Relaxed structures: P4/mbm V3B2(110) on Fm-3m Cu(110)

3 cells of V3B2(110) on 8 of Cu(110), with [001] along [1-1-2]; the film is strained by +2.3% and −2.9% in the plane and +0.2% along its normal. The learned potential PET-MAD placed the film on the substrate, for up to three pairs of terminations. DFT then relaxed up to 6 Å on each side of the interface, with the rest of the substrate held and the rest of the film rigid, and the same atoms of each slab alone.

The interface (36 B, 80 Cu and 54 V atoms), relaxed in r2SCAN+rVV10:
170
Lattice="5.0479 7.1388 0 -5.0479 7.1388 0 0 0 38.4" pbc="T T F"
Cu -1.258 1.783 7.201
Cu -3.782 5.352 7.201
Cu -1.258 5.352 7.201
Cu 1.266 5.352 7.201
Cu -3.782 8.921 7.201
Cu -1.258 8.921 7.201
Cu 1.265 8.921 7.201
Cu -1.258 12.491 7.201
Cu -2.52 3.568 8.337
Cu 0.004 3.568 8.337
Cu -5.044 7.137 8.337
Cu -2.52 7.137 8.337
Cu 0.004 7.137 8.337
Cu 2.528 7.137 8.337
Cu -2.52 10.706 8.337
Cu 0.004 10.706 8.337
Cu -1.257 1.785 9.634
Cu -3.781 5.354 9.634
Cu -1.257 5.354 9.634
Cu 1.267 5.354 9.634
Cu -3.781 8.924 9.634
Cu -1.257 8.924 9.634
Cu 1.267 8.924 9.634
Cu -1.257 12.493 9.634
Cu -2.523 3.569 10.869
Cu 0.001 3.569 10.869
Cu -5.046 7.139 10.869
Cu -2.523 7.139 10.869
Cu 0.001 7.139 10.869
Cu 2.525 7.139 10.869
Cu -2.523 10.708 10.869
Cu 0.001 10.708 10.869
Cu -1.262 1.785 12.107
Cu 1.262 1.785 12.107
Cu -3.786 5.354 12.107
Cu -1.262 5.354 12.107
Cu 1.262 5.354 12.107
Cu 3.786 5.354 12.107
Cu -1.262 8.923 12.107
Cu 1.262 8.924 12.107
Cu -5.031 7.155 13.34
Cu -2.518 7.159 13.334
Cu -2.507 10.702 13.324
Cu -0.023 10.692 13.347
Cu 2.512 10.708 13.332
Cu 0.018 3.576 13.351
Cu -0.007 7.157 13.37
Cu 2.522 7.154 13.383
Cu -1.262 1.802 14.568
Cu -1.253 5.352 14.583
Cu 1.282 5.393 14.595
Cu 3.781 5.448 14.646
Cu -3.764 8.946 14.649
Cu 1.261 8.906 14.648
Cu 1.233 12.488 14.601
Cu -1.242 8.875 14.766
Cu -2.475 10.773 15.713
Cu -0.043 0.112 15.818
Cu -2.496 3.544 15.775
Cu 0.014 3.616 15.844
Cu -2.599 7.021 15.759
Cu 0.011 10.786 15.773
Cu 0.066 7.075 15.904
Cu 2.537 7.225 16.062
Cu -1.322 1.931 17.091
Cu 1.548 5.248 17.109
Cu -1.106 5.351 17.111
Cu 0.875 9.06 17.142
Cu 1.333 2.224 17.266
Cu 1.524 12.063 17.326
Cu -0.877 12.583 17.272
Cu -1.508 7.827 17.632
Cu -1.377 10.201 17.724
Cu -3.918 7.129 17.838
Cu -1.407 3.763 18.92
Cu 0.32 6.353 18.923
Cu 2.175 8.597 19.023
V 1.281 3.862 19.217
V 2.929 6.18 19.23
V -0.334 1.413 19.274
Cu -2.179 6.126 19.289
Cu 1.125 10.888 19.305
Cu -0.33 8.73 19.413
V -3.004 8.643 19.86
V 0.301 13.365 19.936
V -1.38 11.077 19.952
B -0.489 5.03 20.402
B 1.232 7.445 20.466
B 2.911 9.787 20.505
B 0.48 0.814 21.281
V -0.095 2.998 21.276
B 2.134 3.196 21.278
V -2.521 4.686 21.334
V 1.564 5.385 21.271
B 3.806 5.593 21.318
B -3.098 6.903 21.276
V -0.828 7.083 21.329
V 3.28 7.759 21.323
B -1.414 9.298 21.293
B 0.248 11.659 21.319
V 0.882 9.465 21.409
B -0.484 5.048 22.185
B 1.208 7.423 22.217
B 2.913 9.806 22.237
V -3 8.623 22.727
V -1.338 11.009 22.748
V 0.363 13.386 22.744
V -0.468 1.478 23.318
V 1.199 3.86 23.308
V -2.159 6.242 23.303
V 2.883 6.238 23.321
V -0.479 8.62 23.316
V 1.205 11.006 23.324
V -1.313 3.864 23.898
V 0.361 6.238 23.895
V 2.05 8.618 23.905
B -3.834 7.429 24.439
B -2.16 9.807 24.441
B -0.476 12.19 24.444
B -1.421 2.149 25.335
V 0.835 2.337 25.336
B 0.262 4.529 25.335
V 2.518 4.717 25.336
V -3.478 5.388 25.335
B -1.22 5.579 25.335
B 1.945 6.908 25.335
V 4.2 7.096 25.336
V -1.796 7.767 25.335
B 0.462 7.958 25.335
V -0.113 10.147 25.335
B 2.145 10.338 25.335
B -3.833 7.425 26.225
B -2.151 9.804 26.225
B -0.468 12.184 26.225
V -1.327 3.867 26.752
V 0.356 6.247 26.752
V 2.038 8.626 26.752
V -0.47 1.476 27.311
V 1.213 3.855 27.311
V 2.895 6.235 27.311
V -2.155 6.237 27.395
V -0.472 8.617 27.395
V 1.21 10.997 27.395
V -2.995 8.615 27.917
V -1.312 10.995 27.917
V 0.371 13.374 27.917
B -0.485 5.058 28.425
B 1.197 7.438 28.425
B 2.88 9.817 28.425
B 0.451 0.824 29.328
V -0.103 3.001 29.31
B 2.133 3.204 29.328
V 1.58 5.381 29.31
B 3.816 5.584 29.328
V 3.262 7.76 29.31
V -2.458 4.668 29.429
B -3.105 6.908 29.402
V -0.775 7.047 29.429
B -1.423 9.287 29.402
V 0.907 9.427 29.429
B 0.26 11.667 29.402
B -0.418 5.011 30.144
B 1.265 7.391 30.144
B 2.948 9.771 30.144
V -3.132 8.709 30.686
V -1.449 11.088 30.686
V 0.234 13.468 30.686
V -0.526 1.506 31.271
V 1.157 3.885 31.271
V 2.839 6.265 31.271

The strained slab of P4/mbm V3B2(110) alone (36 B and 54 V atoms), relaxed in r2SCAN+rVV10:
90
Lattice="5.0479 7.1388 0 -5.0479 7.1388 0 0 0 25.6" pbc="T T F"
V -0.368 1.442 6.806
V 1.314 3.821 6.806
V 2.996 6.2 6.806
V -3.119 8.74 7.389
V -1.436 11.12 7.389
V 0.246 13.5 7.389
B -0.404 5.038 8.004
B 1.279 7.417 8.004
B 2.961 9.797 8.004
V -2.45 4.699 8.724
B -3.09 6.934 8.724
V -0.767 7.079 8.725
B -1.408 9.313 8.724
V 0.915 9.459 8.725
B 0.275 11.693 8.724
B 0.47 0.849 8.788
V -0.097 3.035 8.793
B 2.153 3.229 8.787
V 1.586 5.415 8.793
B 3.836 5.608 8.787
V 3.268 7.794 8.793
B -0.458 5.075 9.72
B 1.225 7.454 9.72
B 2.907 9.834 9.72
V -2.988 8.647 10.203
V -1.305 11.027 10.203
V 0.377 13.407 10.203
V -2.145 6.269 10.747
V -0.463 8.649 10.747
V 1.22 11.028 10.747
V -0.464 1.508 10.8
V 1.219 3.887 10.8
V 2.901 6.267 10.8
V -1.316 3.898 11.372
V 0.367 6.278 11.372
V 2.049 8.657 11.372
B -3.823 7.453 11.906
B -2.14 9.833 11.906
B -0.458 12.213 11.906
B -1.413 2.181 12.801
V 0.842 2.369 12.802
B 0.269 4.561 12.801
V 2.525 4.748 12.802
V -3.471 5.419 12.802
B -1.213 5.611 12.802
B 1.952 6.94 12.801
V 4.207 7.128 12.802
V -1.788 7.799 12.802
B 0.469 7.99 12.802
V -0.106 10.178 12.802
B 2.152 10.37 12.802
B -3.826 7.456 13.691
B -2.144 9.836 13.691
B -0.461 12.216 13.691
V -1.32 3.899 14.219
V 0.363 6.279 14.219
V 2.045 8.658 14.219
V -0.463 1.508 14.777
V 1.22 3.887 14.777
V 2.902 6.267 14.777
V -2.148 6.269 14.861
V -0.465 8.649 14.861
V 1.217 11.028 14.861
V -2.988 8.647 15.383
V -1.305 11.027 15.383
V 0.378 13.406 15.383
B -0.478 5.09 15.891
B 1.204 7.47 15.891
B 2.887 9.849 15.891
B 0.458 0.856 16.794
V -0.096 3.033 16.776
B 2.14 3.236 16.794
V 1.587 5.412 16.776
B 3.823 5.615 16.794
V 3.269 7.792 16.776
V -2.451 4.699 16.895
B -3.098 6.94 16.868
V -0.768 7.079 16.895
B -1.416 9.319 16.868
V 0.914 9.459 16.895
B 0.267 11.699 16.868
B -0.41 5.043 17.61
B 1.272 7.423 17.61
B 2.955 9.802 17.61
V -3.124 8.741 18.152
V -1.442 11.12 18.152
V 0.241 13.5 18.152
V -0.519 1.538 18.737
V 1.164 3.917 18.737
V 2.847 6.297 18.737

The interface (36 B, 80 Cu and 54 V atoms), relaxed in r2SCAN+rVV10:
170
Lattice="5.0479 7.1388 0 -5.0479 7.1388 0 0 0 38.4" pbc="T T F"
Cu -1.258 1.783 7.199
Cu -3.782 5.352 7.199
Cu -1.258 5.352 7.199
Cu 1.266 5.352 7.199
Cu -3.782 8.921 7.199
Cu -1.258 8.921 7.199
Cu 1.265 8.921 7.199
Cu -1.258 12.491 7.199
Cu -2.52 3.568 8.334
Cu 0.004 3.568 8.334
Cu -5.044 7.137 8.334
Cu -2.52 7.137 8.334
Cu 0.004 7.137 8.334
Cu 2.528 7.137 8.334
Cu -2.52 10.706 8.334
Cu 0.004 10.706 8.334
Cu -1.257 1.785 9.631
Cu -3.781 5.354 9.631
Cu -1.257 5.354 9.631
Cu 1.267 5.354 9.631
Cu -3.781 8.924 9.631
Cu -1.257 8.924 9.631
Cu 1.267 8.924 9.631
Cu -1.257 12.493 9.631
Cu -2.523 3.569 10.866
Cu 0.001 3.569 10.866
Cu -5.046 7.139 10.866
Cu -2.523 7.139 10.866
Cu 0.001 7.139 10.866
Cu 2.525 7.139 10.866
Cu -2.523 10.708 10.866
Cu 0.001 10.708 10.866
Cu -1.262 1.785 12.105
Cu 1.262 1.785 12.105
Cu -3.786 5.354 12.105
Cu -1.262 5.354 12.105
Cu 1.262 5.354 12.105
Cu 3.786 5.354 12.105
Cu -1.262 8.923 12.105
Cu 1.262 8.924 12.105
Cu 0.002 7.165 13.341
Cu 2.521 10.684 13.34
Cu -0.001 0.005 13.412
Cu 0.002 3.536 13.368
Cu 2.531 7.135 13.389
Cu -2.527 7.171 13.367
Cu -2.524 10.702 13.412
Cu -0.006 10.711 13.389
Cu 1.242 5.344 14.544
Cu -3.778 5.366 14.549
Cu -1.267 5.356 14.467
Cu -3.78 8.921 14.626
Cu -1.261 8.948 14.609
Cu 1.269 8.924 14.6
Cu 3.794 8.899 14.61
Cu 3.78 5.35 14.656
Cu 0.05 7.279 15.844
Cu 2.495 10.573 15.839
Cu -0.009 3.368 15.938
Cu -2.494 7.334 15.937
Cu 2.571 7.313 15.988
Cu -0.027 10.526 15.99
Cu 0.024 0.326 16.22
Cu -2.531 10.342 16.254
Cu -1.237 5.352 16.706
Cu 1.372 5.295 16.831
Cu 1.203 12.54 16.842
Cu -1.238 12.485 17.015
Cu 1.288 8.919 17.652
Cu -1.248 1.776 17.977
Cu -1.219 8.916 17.982
Cu -2.346 4.01 18.157
Cu -0.116 6.681 18.159
Cu 0.195 3.958 18.306
Cu -2.658 6.739 18.308
Cu 2.381 6.73 18.407
Cu 0.197 11.102 18.407
Cu 2.732 3.949 18.739
Cu -3.757 8.918 18.667
Cu -0.151 13.887 18.734
V -1.234 5.347 20.049
V 0.499 7.789 20.084
V 2.08 10.046 20.083
V -0.454 2.936 20.397
V -3.703 5.313 20.364
V 1.234 5.382 20.365
V -2.015 7.76 20.399
V 3.015 7.799 20.439
V -0.437 10.036 20.44
V -1.235 12.486 20.986
V 2.101 2.972 21.077
V -4.57 7.724 21.076
B -2.08 4.146 21.623
B -0.39 6.549 21.623
B 1.289 8.917 21.677
B 0.537 2.305 22.45
B 2.225 4.7 22.42
B 3.92 7.052 22.435
B -1.341 10.783 22.436
B 0.353 13.135 22.419
V -0.026 4.495 22.486
V -2.443 6.201 22.486
V 1.659 6.869 22.498
B -3.007 8.39 22.45
V -0.768 8.587 22.515
V 3.346 9.248 22.515
V 0.92 10.966 22.497
B -2.078 4.16 23.393
B -0.392 6.535 23.393
B 1.289 8.917 23.416
V -4.597 7.722 23.911
V -2.921 10.113 23.911
V -1.235 12.487 23.906
V -0.389 2.964 24.491
V 1.291 5.343 24.485
V -3.761 5.352 24.484
V -2.08 7.732 24.491
V 2.977 7.717 24.494
V -0.399 10.117 24.494
V -1.235 5.348 25.074
V 0.447 7.727 25.082
V 2.131 10.108 25.082
B -3.758 8.917 25.627
B -2.076 11.297 25.627
B -0.393 13.676 25.627
V -0.759 1.442 26.51
B -1.329 3.631 26.504
V 0.923 3.821 26.51
B -2.823 4.686 26.504
B 0.353 6.01 26.504
V 2.606 6.201 26.51
V -3.394 6.874 26.51
B -1.14 7.066 26.504
B 2.036 8.39 26.504
V -1.711 9.253 26.51
B 0.542 9.445 26.504
V -0.029 11.633 26.51
B -3.758 8.918 27.414
B -2.075 11.297 27.414
B -0.392 13.677 27.414
V -1.235 5.347 27.929
V 0.448 7.727 27.929
V 2.131 10.106 27.929
V -0.404 2.974 28.523
V -3.748 5.339 28.523
V 1.279 5.354 28.523
V -2.065 7.719 28.523
V 2.962 7.734 28.523
V -0.383 10.098 28.523
V -4.6 7.728 29.162
V -2.917 10.107 29.162
V -1.235 12.487 29.162
B -2.076 4.158 29.574
B -0.393 6.537 29.574
B 1.289 8.917 29.574
B 0.544 2.305 30.438
B 2.227 4.685 30.438
B 3.91 7.064 30.438
B -3.013 8.392 30.441
B -1.33 10.771 30.441
B 0.353 13.151 30.441
V -0.058 4.514 30.577
V -2.415 6.182 30.581
V 1.625 6.893 30.577
V -0.733 8.562 30.581
V 3.308 9.273 30.577
V 0.95 10.941 30.581
B -2.075 4.158 31.258
B -0.392 6.537 31.258
B 1.291 8.917 31.258

The strained slab of P4/mbm V3B2(110) alone (36 B and 54 V atoms), relaxed in r2SCAN+rVV10:
90
Lattice="5.0479 7.1388 0 -5.0479 7.1388 0 0 0 25.6" pbc="T T F"
V -1.236 5.348 7.175
V 0.446 7.728 7.175
V 2.129 10.108 7.175
V -0.453 3.008 7.566
V -3.701 5.309 7.566
V 1.23 5.387 7.566
V -2.018 7.689 7.566
V 2.913 7.767 7.566
V -0.336 10.068 7.566
V -4.601 7.728 8.235
V -2.918 10.107 8.235
V -1.236 12.487 8.235
B -2.077 4.158 8.765
B -0.394 6.538 8.765
B 1.288 8.918 8.765
B 0.538 2.31 9.592
V -0.029 4.493 9.635
B 2.221 4.689 9.592
V -2.442 6.203 9.635
V 1.653 6.872 9.635
B 3.904 7.069 9.592
B -3.009 8.387 9.592
V -0.759 8.583 9.635
V 3.336 9.252 9.635
B -1.327 10.766 9.592
V 0.923 10.963 9.635
B 0.356 13.146 9.592
B -2.077 4.158 10.543
B -0.394 6.538 10.543
B 1.288 8.918 10.543
V -4.601 7.728 11.059
V -2.918 10.107 11.059
V -1.236 12.487 11.059
V -0.391 2.965 11.636
V 1.292 5.344 11.636
V -3.763 5.352 11.636
V -2.08 7.731 11.636
V 2.974 7.724 11.636
V -0.398 10.111 11.636
V -1.236 5.348 12.226
V 0.447 7.728 12.226
V 2.13 10.107 12.226
B -3.759 8.917 12.775
B -2.076 11.297 12.775
B -0.394 13.677 12.775
V -0.76 1.442 13.658
B -1.33 3.631 13.652
V 0.922 3.822 13.658
B -2.824 4.686 13.652
B 0.353 6.011 13.652
V 2.605 6.201 13.658
V -3.395 6.874 13.658
B -1.141 7.066 13.652
B 2.035 8.39 13.652
V -1.712 9.254 13.658
B 0.542 9.446 13.652
V -0.03 11.633 13.658
B -3.759 8.918 14.563
B -2.076 11.297 14.563
B -0.393 13.677 14.563
V -1.235 5.347 15.077
V 0.447 7.727 15.077
V 2.13 10.106 15.077
V -0.404 2.975 15.671
V -3.749 5.34 15.672
V 1.278 5.354 15.671
V -2.066 7.719 15.672
V 2.961 7.734 15.671
V -0.383 10.099 15.672
V -4.601 7.728 16.31
V -2.918 10.107 16.31
V -1.236 12.487 16.31
B -2.077 4.158 16.722
B -0.394 6.538 16.722
B 1.288 8.917 16.722
B 0.543 2.305 17.586
B 2.226 4.685 17.586
B 3.909 7.065 17.586
B -3.013 8.392 17.589
B -1.331 10.772 17.589
B 0.352 13.151 17.589
V -0.058 4.514 17.725
V -2.416 6.182 17.729
V 1.624 6.894 17.725
V -0.733 8.562 17.729
V 3.307 9.273 17.725
V 0.949 10.942 17.729
B -2.075 4.158 18.407
B -0.393 6.538 18.407
B 1.29 8.917 18.407

The interface (36 B, 80 Cu and 54 V atoms), relaxed in r2SCAN+rVV10:
170
Lattice="5.0479 7.1388 0 -5.0479 7.1388 0 0 0 38.4" pbc="T T F"
Cu -1.258 1.783 7.432
Cu -3.782 5.352 7.432
Cu -1.258 5.352 7.432
Cu 1.266 5.352 7.432
Cu -3.782 8.921 7.432
Cu -1.258 8.921 7.432
Cu 1.265 8.921 7.432
Cu -1.258 12.491 7.432
Cu -2.52 3.568 8.567
Cu 0.004 3.568 8.567
Cu -5.044 7.137 8.567
Cu -2.52 7.137 8.567
Cu 0.004 7.137 8.567
Cu 2.528 7.137 8.567
Cu -2.52 10.706 8.567
Cu 0.004 10.706 8.567
Cu -1.257 1.785 9.864
Cu -3.781 5.354 9.864
Cu -1.257 5.354 9.864
Cu 1.267 5.354 9.864
Cu -3.781 8.924 9.864
Cu -1.257 8.924 9.864
Cu 1.267 8.924 9.864
Cu -1.257 12.493 9.864
Cu -2.523 3.569 11.099
Cu 0.001 3.569 11.099
Cu -5.046 7.139 11.099
Cu -2.523 7.139 11.099
Cu 0.001 7.139 11.099
Cu 2.525 7.139 11.099
Cu -2.523 10.708 11.099
Cu 0.001 10.708 11.099
Cu -1.262 1.785 12.338
Cu 1.262 1.785 12.338
Cu -3.786 5.354 12.338
Cu -1.262 5.354 12.338
Cu 1.262 5.354 12.338
Cu 3.786 5.354 12.338
Cu -1.262 8.923 12.338
Cu 1.262 8.924 12.338
Cu 0 3.548 13.565
Cu -2.529 3.577 13.623
Cu -5.039 7.129 13.624
Cu -2.523 7.147 13.642
Cu -0.003 7.179 13.611
Cu 2.528 7.162 13.569
Cu -2.52 10.667 13.616
Cu 0 10.699 13.644
Cu 1.252 5.357 14.691
Cu -1.245 1.787 14.812
Cu 3.764 5.338 14.76
Cu -1.26 5.368 14.763
Cu -3.777 8.898 14.83
Cu 1.279 8.95 14.829
Cu -1.247 8.921 14.899
Cu 1.254 12.488 14.896
Cu -0.024 3.44 16.043
Cu 2.595 7.285 16.052
Cu 0.08 7.352 16.226
Cu 0.04 0.208 16.258
Cu -2.53 7.341 16.337
Cu -2.556 10.467 16.251
Cu 2.536 10.494 16.259
Cu 0.056 10.481 16.36
Cu 1.315 5.354 16.934
Cu -1.162 12.459 17.04
Cu -1.267 5.384 17.051
Cu -3.738 5.343 17.262
Cu -1.221 8.895 17.784
Cu -1.21 1.776 18.005
Cu 1.226 9.036 18.344
Cu 0.332 3.913 18.353
Cu 2.32 6.772 18.361
Cu -3.649 8.786 18.352
Cu -0.234 6.754 18.609
Cu -2.155 11.067 18.609
Cu -2.23 4.004 18.654
Cu -0.176 13.82 18.656
Cu -2.728 6.576 19.198
Cu 0.331 11.249 19.204
B 1.326 5.342 19.625
B -0.49 2.878 19.762
B 3.141 7.805 19.767
B -2.992 4.812 20.529
V -0.725 5.021 20.543
V 3.375 5.662 20.546
B -1.221 7.27 20.526
B -2.718 8.312 20.5
B 0.321 9.51 20.501
B -1.177 10.553 20.528
B 0.595 13.011 20.53
V 0.049 0.956 20.627
V 1.608 3.296 20.575
V 1.042 7.388 20.577
V 2.601 9.727 20.625
B 1.325 5.342 21.408
B -0.395 2.978 21.473
B 3.045 7.706 21.476
V -2.865 6.535 21.921
V 0.469 11.287 21.922
V -1.199 8.911 21.971
V -2.044 4.157 22.546
V -0.343 6.523 22.536
V -2.054 11.299 22.537
V -0.352 13.665 22.547
V -3.725 8.918 22.553
V 1.328 8.905 22.553
V -1.198 1.773 23.136
V 0.477 4.161 23.111
V 2.173 6.523 23.112
B -3.722 5.342 23.645
B -2.038 7.716 23.653
B -0.359 10.107 23.653
B 0.388 2.44 24.561
B -1.105 3.494 24.561
B 2.07 4.812 24.557
V -1.682 5.684 24.551
B 0.58 5.871 24.556
B 3.755 7.19 24.561
V -4.077 7.381 24.553
V 0.001 8.062 24.552
B 2.263 8.244 24.561
V -2.398 9.761 24.552
V 1.681 10.441 24.553
V -0.715 12.139 24.552
B -3.722 5.342 25.454
B -2.039 7.722 25.454
B -0.357 10.101 25.454
V -1.199 1.772 25.988
V 0.483 4.152 25.988
V 2.166 6.532 25.988
V -2.043 4.154 26.569
V -0.36 6.533 26.569
V -3.719 8.908 26.568
V 1.323 8.913 26.569
V -2.037 11.288 26.568
V -0.354 13.668 26.568
V -2.881 6.532 27.146
V -1.198 8.911 27.146
V 0.485 11.291 27.146
B -0.357 2.962 27.674
B 1.325 5.342 27.674
B 3.008 7.721 27.674
V 0.015 0.914 28.573
V 1.697 3.293 28.573
B -2.976 4.814 28.607
V -0.729 5.01 28.573
V 3.38 5.673 28.573
B -1.294 7.194 28.607
V 0.953 7.39 28.573
B -2.786 8.248 28.607
B 0.389 9.574 28.607
V 2.636 9.769 28.573
B -1.104 10.628 28.607
B 0.579 13.008 28.607
B -0.357 2.962 29.446
B 1.326 5.341 29.446
B 3.008 7.721 29.446
V -2.882 6.531 29.972
V -1.199 8.911 29.972
V 0.483 11.29 29.972
V -2.026 4.138 30.656
V -0.344 6.518 30.656
V -3.739 8.92 30.654
V 1.339 8.897 30.656
V -2.056 11.3 30.654
V -0.374 13.679 30.654
V -1.204 1.774 31.026
V 0.479 4.154 31.026
V 2.161 6.534 31.026

The strained slab of P4/mbm V3B2(110) alone (36 B and 54 V atoms), relaxed in r2SCAN+rVV10:
90
Lattice="5.0479 7.1388 0 -5.0479 7.1388 0 0 0 25.6" pbc="T T F"
B -0.354 2.961 7.171
B 1.328 5.341 7.17
B 3.011 7.72 7.171
V -0.015 0.935 7.876
V 1.668 3.314 7.876
V -0.694 4.987 7.876
V 3.35 5.694 7.876
V 0.989 7.367 7.876
V 2.671 9.746 7.876
B -2.969 4.809 7.99
B -1.287 7.189 7.99
B -2.787 8.252 7.99
B 0.396 9.569 7.99
B -1.104 10.631 7.99
B 0.578 13.011 7.99
B -0.354 2.961 8.871
B 1.328 5.341 8.871
B 3.011 7.72 8.871
V -2.878 6.531 9.28
V -1.196 8.91 9.28
V 0.487 11.29 9.28
V -2.027 4.143 9.925
V -0.344 6.523 9.925
V -3.73 8.918 9.925
V 1.339 8.903 9.925
V -2.047 11.297 9.925
V -0.365 13.677 9.925
V -1.196 1.771 10.503
V 0.487 4.151 10.503
V 2.17 6.53 10.503
B -3.72 5.341 11.032
B -2.037 7.72 11.032
B -0.354 10.1 11.032
B 0.394 2.432 11.942
B -1.103 3.49 11.941
B 2.076 4.811 11.942
V -1.681 5.683 11.93
B 0.58 5.87 11.941
B 3.759 7.191 11.942
V -4.075 7.378 11.93
V 0.002 8.063 11.93
B 2.263 8.25 11.941
V -2.393 9.758 11.93
V 1.684 10.442 11.93
V -0.71 12.137 11.93
B -3.719 5.341 12.836
B -2.037 7.721 12.836
B -0.354 10.1 12.836
V -1.196 1.771 13.37
V 0.486 4.151 13.37
V 2.169 6.531 13.37
V -2.04 4.153 13.95
V -0.357 6.532 13.95
V -3.717 8.907 13.95
V 1.325 8.912 13.95
V -2.034 11.287 13.95
V -0.351 13.667 13.95
V -2.878 6.531 14.528
V -1.195 8.91 14.528
V 0.487 11.29 14.528
B -0.354 2.961 15.056
B 1.328 5.341 15.056
B 3.011 7.72 15.056
V 0.017 0.913 15.955
V 1.7 3.292 15.955
B -2.974 4.813 15.989
V -0.727 5.009 15.955
V 3.382 5.672 15.955
B -1.291 7.193 15.989
V 0.956 7.389 15.955
B -2.784 8.247 15.989
B 0.392 9.573 15.989
V 2.638 9.768 15.955
B -1.101 10.627 15.989
B 0.582 13.007 15.989
B -0.354 2.961 16.828
B 1.328 5.34 16.828
B 3.011 7.72 16.828
V -2.879 6.53 17.354
V -1.197 8.91 17.354
V 0.486 11.29 17.354
V -2.024 4.137 18.038
V -0.341 6.517 18.038
V -3.736 8.919 18.036
V 1.341 8.896 18.038
V -2.053 11.299 18.036
V -0.371 13.678 18.036
V -1.201 1.773 18.408
V 0.481 4.153 18.408
V 2.164 6.533 18.408
